Relaxed structures from a DFT study of SiCl4 adsorbed on fluorinated wurtzite ZnO(10-10), with 11.9 F per nm²

They can include metastable forms and reference structures, such as a clean host or a free molecule. Learned potentials proposed many of the starting structures, and made any amorphous part.

A slab (Cl4F32O48SiZn64), relaxed in r2SCAN+rVV10 with the first 72 atoms held:
149
Lattice="12.9027 0 0 0 10.3924 0 0 0 34" pbc="T T F"
F 0.228 5.084 5
F 6.679 5.086 5.002
F 0.231 10.291 5
F 6.679 10.28 5.001
F 3.348 4.795 5.56
F 9.8 4.792 5.567
F 3.35 9.99 5.565
F 9.803 9.985 5.575
Zn 5.143 0.086 6.165
Zn 11.598 0.092 6.163
Zn 5.142 5.278 6.165
Zn 11.596 5.282 6.166
Zn 1.609 5.006 6.352
Zn 8.059 5.004 6.354
Zn 1.609 10.204 6.354
Zn 8.057 10.197 6.355
O 4.894 1.881 6.752
O 11.345 1.885 6.753
O 4.891 7.072 6.755
O 11.343 7.074 6.755
F 1.657 1.815 6.924
F 8.106 1.809 6.923
F 1.655 7.01 6.924
F 8.105 7.008 6.924
Zn 6.365 2.623 7.646
Zn 12.816 2.628 7.646
O 0.067 4.546 7.565
O 6.515 4.541 7.564
Zn 6.362 7.818 7.645
Zn 12.815 7.821 7.645
O 0.065 9.74 7.562
O 6.511 9.736 7.564
Zn 3.394 2.386 7.68
Zn 9.843 2.387 7.68
Zn 3.392 7.582 7.68
Zn 9.842 7.583 7.68
F 2.96 4.326 7.984
F 9.396 4.321 7.989
F 2.952 9.521 7.987
F 9.393 9.515 7.994
Zn 0.012 5.168 9.414
Zn 6.463 5.165 9.413
Zn 0.011 10.362 9.412
Zn 6.462 10.361 9.413
O 0.015 1.943 9.505
O 6.466 1.941 9.506
O 0.015 7.141 9.506
O 6.466 7.138 9.506
O 3.229 1.921 9.574
O 9.68 1.92 9.573
O 3.228 7.118 9.574
O 9.68 7.115 9.574
Zn 3.212 5.186 9.766
Zn 9.664 5.185 9.766
Zn 3.213 10.382 9.767
Zn 9.664 10.382 9.767
Zn 1.595 2.583 10.441
Zn 4.875 2.57 10.447
Zn 8.046 2.583 10.441
Zn 11.327 2.569 10.447
Zn 1.595 7.781 10.441
Zn 4.876 7.765 10.447
Zn 8.047 7.78 10.441
Zn 11.326 7.766 10.447
O 1.552 4.545 10.519
O 4.884 4.542 10.481
O 8.002 4.544 10.52
O 11.336 4.541 10.481
O 1.551 9.742 10.519
O 4.884 9.737 10.481
O 8.002 9.741 10.52
O 11.336 9.738 10.481
O 1.549 1.963 12.315
O 4.891 1.96 12.346
O 8.001 1.967 12.31
O 11.347 1.956 12.349
Zn 4.903 5.175 12.347
Zn 11.363 5.174 12.348
O 11.347 7.149 12.345
O 1.548 7.153 12.31
O 4.895 7.151 12.343
O 8.002 7.162 12.31
Zn 4.908 10.378 12.342
Zn 11.351 10.372 12.345
Zn 8.01 0.004 12.371
Zn 1.569 5.19 12.379
Zn 8.023 5.199 12.372
Zn 1.569 10.391 12.374
Zn 9.669 2.606 13.046
Zn 3.214 7.795 13.046
Zn 3.213 2.598 13.062
Zn 9.672 7.797 13.051
O 3.238 4.536 13.215
O 9.688 4.543 13.207
O 3.241 9.734 13.192
O 9.674 9.736 13.191
O 0.01 4.537 13.338
O 6.464 4.555 13.333
O 0.006 9.747 13.321
O 6.456 9.758 13.345
Zn 0.018 2.568 13.444
Zn 6.467 2.585 13.423
Zn 0.017 7.779 13.433
Zn 6.467 7.787 13.418
F 2.949 1.73 14.842
F 9.407 1.75 14.831
F 2.979 6.947 14.832
F 9.415 6.948 14.837
Zn 3.407 5 15.108
Zn 9.852 5.002 15.099
Zn 3.403 10.178 15.085
Zn 9.822 10.193 15.084
Zn 6.346 0.049 15.203
Zn 12.807 0.037 15.182
Zn 12.818 5.218 15.194
Zn 6.379 5.26 15.178
O 0.072 1.949 15.307
O 6.521 1.966 15.273
O 0.071 7.133 15.273
O 6.525 7.176 15.27
F 1.655 9.553 15.765
F 1.674 4.422 15.871
F 8.121 4.429 15.876
F 8.104 9.643 15.901
O 11.316 9.632 15.98
O 4.9 4.538 16.071
O 11.325 4.493 16.067
O 4.866 9.694 16.08
Zn 1.626 2.429 16.501
Zn 8.077 2.432 16.462
Zn 1.607 7.612 16.476
Zn 8.06 7.638 16.479
Zn 11.583 7.875 16.65
Zn 5.176 2.75 16.658
Zn 11.599 2.712 16.685
Zn 5.132 7.895 16.658
F 9.808 2.2 17.264
F 3.384 2.301 17.256
F 3.343 7.403 17.269
F 9.79 7.415 17.275
F 6.709 2.555 17.826
F 0.25 2.664 17.846
F 0.214 7.709 17.829
F 6.671 7.734 17.826
Cl 1.961 10.376 18.71
Cl 11.547 0.073 19.027
Si 0.406 0.022 20.028
Cl 0.575 1.669 21.178
Cl 0.486 8.756 21.169

A slab (Cl4F32O48SiZn64), relaxed in r2SCAN+rVV10 with the first 72 atoms held:
149
Lattice="12.9027 0 0 0 10.3924 0 0 0 34" pbc="T T F"
F 0.228 5.084 5
F 6.679 5.086 5.002
F 0.231 10.291 5
F 6.679 10.28 5.001
F 3.348 4.795 5.56
F 9.8 4.792 5.567
F 3.35 9.99 5.565
F 9.803 9.985 5.575
Zn 5.143 0.086 6.165
Zn 11.598 0.092 6.163
Zn 5.142 5.278 6.165
Zn 11.596 5.282 6.166
Zn 1.609 5.006 6.352
Zn 8.059 5.004 6.354
Zn 1.609 10.204 6.354
Zn 8.057 10.197 6.355
O 4.894 1.881 6.752
O 11.345 1.885 6.753
O 4.891 7.072 6.755
O 11.343 7.074 6.755
F 1.657 1.815 6.924
F 8.106 1.809 6.923
F 1.655 7.01 6.924
F 8.105 7.008 6.924
Zn 6.365 2.623 7.646
Zn 12.816 2.628 7.646
O 0.067 4.546 7.565
O 6.515 4.541 7.564
Zn 6.362 7.818 7.645
Zn 12.815 7.821 7.645
O 0.065 9.74 7.562
O 6.511 9.736 7.564
Zn 3.394 2.386 7.68
Zn 9.843 2.387 7.68
Zn 3.392 7.582 7.68
Zn 9.842 7.583 7.68
F 2.96 4.326 7.984
F 9.396 4.321 7.989
F 2.952 9.521 7.987
F 9.393 9.515 7.994
Zn 0.012 5.168 9.414
Zn 6.463 5.165 9.413
Zn 0.011 10.362 9.412
Zn 6.462 10.361 9.413
O 0.015 1.943 9.505
O 6.466 1.941 9.506
O 0.015 7.141 9.506
O 6.466 7.138 9.506
O 3.229 1.921 9.574
O 9.68 1.92 9.573
O 3.228 7.118 9.574
O 9.68 7.115 9.574
Zn 3.212 5.186 9.766
Zn 9.664 5.185 9.766
Zn 3.213 10.382 9.767
Zn 9.664 10.382 9.767
Zn 1.595 2.583 10.441
Zn 4.875 2.57 10.447
Zn 8.046 2.583 10.441
Zn 11.327 2.569 10.447
Zn 1.595 7.781 10.441
Zn 4.876 7.765 10.447
Zn 8.047 7.78 10.441
Zn 11.326 7.766 10.447
O 1.552 4.545 10.519
O 4.884 4.542 10.481
O 8.002 4.544 10.52
O 11.336 4.541 10.481
O 1.551 9.742 10.519
O 4.884 9.737 10.481
O 8.002 9.741 10.52
O 11.336 9.738 10.481
O 4.913 1.95 12.314
O 1.612 1.952 12.293
O 8.03 1.965 12.319
Zn 4.881 5.171 12.348
Zn 11.341 5.174 12.344
O 4.88 7.147 12.343
O 11.326 7.147 12.342
O 1.542 7.151 12.307
O 8.003 7.156 12.312
Zn 4.892 10.373 12.348
Zn 11.356 10.374 12.35
Zn 8.006 0.002 12.375
O 11.355 1.961 12.356
Zn 1.559 5.189 12.376
Zn 8.016 5.191 12.375
Zn 1.553 10.386 12.383
Zn 3.204 7.803 13.046
Zn 9.661 7.826 13.049
Zn 3.247 2.584 13.086
Zn 9.682 2.573 13.114
O 3.216 4.532 13.223
O 9.681 4.526 13.224
O 3.226 9.739 13.219
O 9.678 9.763 13.222
O 12.893 4.54 13.341
O 6.449 4.553 13.328
O 6.451 9.735 13.332
O 12.899 9.737 13.335
Zn 0.062 2.567 13.393
Zn 6.465 2.58 13.391
Zn 0.005 7.779 13.417
Zn 6.458 7.766 13.415
F 2.956 6.954 14.831
F 9.397 6.975 14.835
F 3.466 1.792 14.887
F 9.427 1.788 14.951
O 0.426 1.869 15.127
Zn 3.353 5.005 15.114
Zn 9.796 5.018 15.088
Zn 3.375 10.18 15.115
Zn 9.845 10.219 15.121
Zn 6.334 0.023 15.185
Zn 12.81 0.067 15.219
O 6.482 1.942 15.225
Zn 6.303 5.23 15.181
Zn 12.788 5.204 15.18
O 0.05 7.128 15.25
O 6.497 7.146 15.269
F 8.07 4.44 15.872
F 1.672 9.565 15.898
F 8.106 9.627 15.887
F 1.624 4.508 15.965
O 11.336 9.658 16.041
O 4.836 4.476 16.062
O 4.865 9.677 16.084
O 11.262 4.666 16.153
Zn 1.502 2.485 16.529
Zn 7.891 2.462 16.48
Zn 4.961 2.626 16.533
Zn 1.589 7.586 16.464
Zn 8.041 7.631 16.458
Zn 11.57 7.852 16.606
Zn 5.11 7.882 16.651
F 3.329 7.364 17.27
F 9.773 7.424 17.275
F 3.183 2.292 17.353
Zn 11.242 3.276 17.39
F 9.52 2.442 17.5
F 6.451 2.427 17.79
F 0.188 7.635 17.813
F 6.657 7.71 17.824
F 0.049 2.63 17.853
Cl 7.879 5.142 19.049
Cl 11.036 4.338 19.689
Si 9.076 4.205 20.36
Cl 8.586 2.273 20.583
Cl 9.047 5.154 22.136

A slab (Cl4F32O48SiZn64), relaxed in r2SCAN+rVV10 with the first 72 atoms held:
149
Lattice="12.9027 0 0 0 10.3924 0 0 0 34" pbc="T T F"
F 0.228 5.084 5
F 6.679 5.086 5.002
F 0.231 10.291 5
F 6.679 10.28 5.001
F 3.348 4.795 5.56
F 9.8 4.792 5.567
F 3.35 9.99 5.565
F 9.803 9.985 5.575
Zn 5.143 0.086 6.165
Zn 11.598 0.092 6.163
Zn 5.142 5.278 6.165
Zn 11.596 5.282 6.166
Zn 1.609 5.006 6.352
Zn 8.059 5.004 6.354
Zn 1.609 10.204 6.354
Zn 8.057 10.197 6.355
O 4.894 1.881 6.752
O 11.345 1.885 6.753
O 4.891 7.072 6.755
O 11.343 7.074 6.755
F 1.657 1.815 6.924
F 8.106 1.809 6.923
F 1.655 7.01 6.924
F 8.105 7.008 6.924
Zn 6.365 2.623 7.646
Zn 12.816 2.628 7.646
O 0.067 4.546 7.565
O 6.515 4.541 7.564
Zn 6.362 7.818 7.645
Zn 12.815 7.821 7.645
O 0.065 9.74 7.562
O 6.511 9.736 7.564
Zn 3.394 2.386 7.68
Zn 9.843 2.387 7.68
Zn 3.392 7.582 7.68
Zn 9.842 7.583 7.68
F 2.96 4.326 7.984
F 9.396 4.321 7.989
F 2.952 9.521 7.987
F 9.393 9.515 7.994
Zn 0.012 5.168 9.414
Zn 6.463 5.165 9.413
Zn 0.011 10.362 9.412
Zn 6.462 10.361 9.413
O 0.015 1.943 9.505
O 6.466 1.941 9.506
O 0.015 7.141 9.506
O 6.466 7.138 9.506
O 3.229 1.921 9.574
O 9.68 1.92 9.573
O 3.228 7.118 9.574
O 9.68 7.115 9.574
Zn 3.212 5.186 9.766
Zn 9.664 5.185 9.766
Zn 3.213 10.382 9.767
Zn 9.664 10.382 9.767
Zn 1.595 2.583 10.441
Zn 4.875 2.57 10.447
Zn 8.046 2.583 10.441
Zn 11.327 2.569 10.447
Zn 1.595 7.781 10.441
Zn 4.876 7.765 10.447
Zn 8.047 7.78 10.441
Zn 11.326 7.766 10.447
O 1.552 4.545 10.519
O 4.884 4.542 10.481
O 8.002 4.544 10.52
O 11.336 4.541 10.481
O 1.551 9.742 10.519
O 4.884 9.737 10.481
O 8.002 9.741 10.52
O 11.336 9.738 10.481
O 1.548 1.964 12.31
O 4.891 1.951 12.34
O 8.003 1.959 12.309
O 11.342 1.955 12.345
Zn 4.9 5.18 12.344
Zn 11.357 5.175 12.346
O 1.552 7.161 12.31
O 4.894 7.154 12.346
O 8.001 7.157 12.312
O 11.345 7.151 12.345
Zn 4.905 10.368 12.348
Zn 11.352 10.373 12.348
Zn 1.565 0.002 12.374
Zn 1.575 5.197 12.373
Zn 8.018 5.193 12.375
Zn 8.02 10.388 12.378
Zn 3.216 2.603 13.044
Zn 9.666 2.599 13.06
Zn 3.217 7.799 13.054
Zn 9.666 7.792 13.056
O 3.237 4.54 13.215
O 9.687 4.538 13.199
O 3.231 9.737 13.207
O 9.686 9.73 13.211
O 0.015 4.55 13.326
O 6.454 4.552 13.331
O 6.46 9.738 13.335
O 0.008 9.753 13.339
Zn 0.013 2.581 13.428
Zn 6.466 2.582 13.416
Zn 0.016 7.784 13.42
Zn 6.47 7.769 13.434
F 9.408 1.732 14.839
F 2.961 1.755 14.829
F 2.975 6.937 14.836
F 9.404 6.941 14.842
Zn 3.404 4.987 15.112
Zn 9.842 4.996 15.095
Zn 3.385 10.2 15.099
Zn 9.849 10.18 15.108
Zn 6.36 0.037 15.188
Zn 12.807 0.05 15.194
Zn 6.353 5.229 15.189
Zn 12.825 5.246 15.174
O 0.065 1.965 15.279
O 6.512 1.953 15.257
O 6.517 7.145 15.288
O 0.076 7.162 15.268
F 8.107 4.378 15.809
F 1.666 4.431 15.887
F 1.659 9.624 15.887
F 8.113 9.618 15.88
O 11.338 4.498 16.027
O 4.882 4.477 16.077
O 4.867 9.699 16.055
O 11.333 9.687 16.069
Zn 1.611 2.428 16.468
Zn 8.051 2.414 16.471
Zn 1.615 7.625 16.471
Zn 8.058 7.625 16.498
Zn 5.134 2.675 16.65
Zn 11.596 2.735 16.689
Zn 5.128 7.912 16.651
Zn 11.6 7.896 16.661
F 3.342 2.202 17.263
F 9.792 2.254 17.269
F 3.347 7.412 17.268
F 9.805 7.439 17.272
F 6.659 2.418 17.82
F 0.241 2.538 17.833
F 0.232 7.698 17.828
F 6.662 7.816 17.827
Cl 7.963 5.184 18.874
Cl 11.229 4.781 19.284
Si 9.411 4.521 20.137
Cl 9.105 2.568 20.529
Cl 9.319 5.595 21.843

A slab (Cl4F32O48SiZn64), relaxed in r2SCAN+rVV10 with the first 72 atoms held:
149
Lattice="12.9027 0 0 0 10.3924 0 0 0 34" pbc="T T F"
F 0.228 5.084 5
F 6.679 5.086 5.002
F 0.231 10.291 5
F 6.679 10.28 5.001
F 3.348 4.795 5.56
F 9.8 4.792 5.567
F 3.35 9.99 5.565
F 9.803 9.985 5.575
Zn 5.143 0.086 6.165
Zn 11.598 0.092 6.163
Zn 5.142 5.278 6.165
Zn 11.596 5.282 6.166
Zn 1.609 5.006 6.352
Zn 8.059 5.004 6.354
Zn 1.609 10.204 6.354
Zn 8.057 10.197 6.355
O 4.894 1.881 6.752
O 11.345 1.885 6.753
O 4.891 7.072 6.755
O 11.343 7.074 6.755
F 1.657 1.815 6.924
F 8.106 1.809 6.923
F 1.655 7.01 6.924
F 8.105 7.008 6.924
Zn 6.365 2.623 7.646
Zn 12.816 2.628 7.646
O 0.067 4.546 7.565
O 6.515 4.541 7.564
Zn 6.362 7.818 7.645
Zn 12.815 7.821 7.645
O 0.065 9.74 7.562
O 6.511 9.736 7.564
Zn 3.394 2.386 7.68
Zn 9.843 2.387 7.68
Zn 3.392 7.582 7.68
Zn 9.842 7.583 7.68
F 2.96 4.326 7.984
F 9.396 4.321 7.989
F 2.952 9.521 7.987
F 9.393 9.515 7.994
Zn 0.012 5.168 9.414
Zn 6.463 5.165 9.413
Zn 0.011 10.362 9.412
Zn 6.462 10.361 9.413
O 0.015 1.943 9.505
O 6.466 1.941 9.506
O 0.015 7.141 9.506
O 6.466 7.138 9.506
O 3.229 1.921 9.574
O 9.68 1.92 9.573
O 3.228 7.118 9.574
O 9.68 7.115 9.574
Zn 3.212 5.186 9.766
Zn 9.664 5.185 9.766
Zn 3.213 10.382 9.767
Zn 9.664 10.382 9.767
Zn 1.595 2.583 10.441
Zn 4.875 2.57 10.447
Zn 8.046 2.583 10.441
Zn 11.327 2.569 10.447
Zn 1.595 7.781 10.441
Zn 4.876 7.765 10.447
Zn 8.047 7.78 10.441
Zn 11.326 7.766 10.447
O 1.552 4.545 10.519
O 4.884 4.542 10.481
O 8.002 4.544 10.52
O 11.336 4.541 10.481
O 1.551 9.742 10.519
O 4.884 9.737 10.481
O 8.002 9.741 10.52
O 11.336 9.738 10.481
Zn 1.556 0.031 12.338
Zn 4.913 0.021 12.318
O 8.024 1.948 12.347
O 1.555 1.989 12.316
O 4.893 1.982 12.324
O 11.339 1.952 12.291
Zn 4.917 5.17 12.347
Zn 11.345 5.186 12.328
O 1.539 7.147 12.318
O 4.861 7.144 12.329
O 8.016 7.121 12.316
O 11.359 7.15 12.331
Zn 8.071 5.146 12.406
Zn 1.554 5.183 12.378
Zn 8.05 10.37 12.403
Zn 11.277 10.379 12.359
Zn 3.203 7.832 13.028
Zn 3.229 2.612 13.07
Zn 9.675 7.697 13.119
Zn 9.666 2.582 13.176
O 3.231 4.558 13.202
O 12.893 9.702 13.247
O 3.227 9.771 13.16
O 9.766 4.547 13.257
O 9.678 9.64 13.295
O 6.446 9.728 13.299
Zn 12.873 2.59 13.376
O 6.471 4.59 13.374
O 12.876 4.581 13.389
Zn 0.004 7.744 13.425
Zn 6.452 7.762 13.363
Zn 6.477 2.601 13.455
F 10.359 1.582 14.74
F 2.886 6.998 14.823
F 3.01 1.813 14.874
F 9.678 6.773 14.872
Zn 0.061 0.048 15.003
F 8.432 3.219 14.982
Zn 3.394 10.27 15.035
Zn 6.15 0.024 15.113
Zn 3.368 5.046 15.078
O 6.081 1.948 15.225
O 0.144 1.961 15.197
Zn 9.667 4.801 15.231
Zn 6.337 5.229 15.232
Zn 12.768 5.302 15.176
O 6.416 7.197 15.218
Zn 9.83 10.021 15.212
O 12.89 7.222 15.358
F 8.022 0.14 15.791
F 1.598 4.455 15.763
F 1.699 9.597 15.768
O 4.803 4.618 16.126
O 4.756 9.64 16.083
O 11.506 10.052 16.185
O 11.339 4.614 16.402
Zn 7.78 2.075 16.48
Zn 1.463 2.502 16.491
Zn 7.882 7.483 16.501
Zn 1.655 7.653 16.464
Zn 11.426 1.681 16.567
Zn 4.923 2.767 16.617
Zn 5.029 7.851 16.627
F 9.419 8.557 16.615
Zn 11.74 8.243 16.745
Cl 8.076 5.177 16.985
F 9.601 1.932 17.19
F 3.322 7.228 17.297
F 3.135 2.418 17.355
F 12.837 2.3 17.749
F 6.455 2.436 17.809
F 6.549 7.878 17.835
F 0.455 8.266 17.832
Si 11.554 4.924 17.982
Cl 0.611 5.169 18.449
Cl 10.733 6.81 18.405
Cl 10.616 3.744 19.294
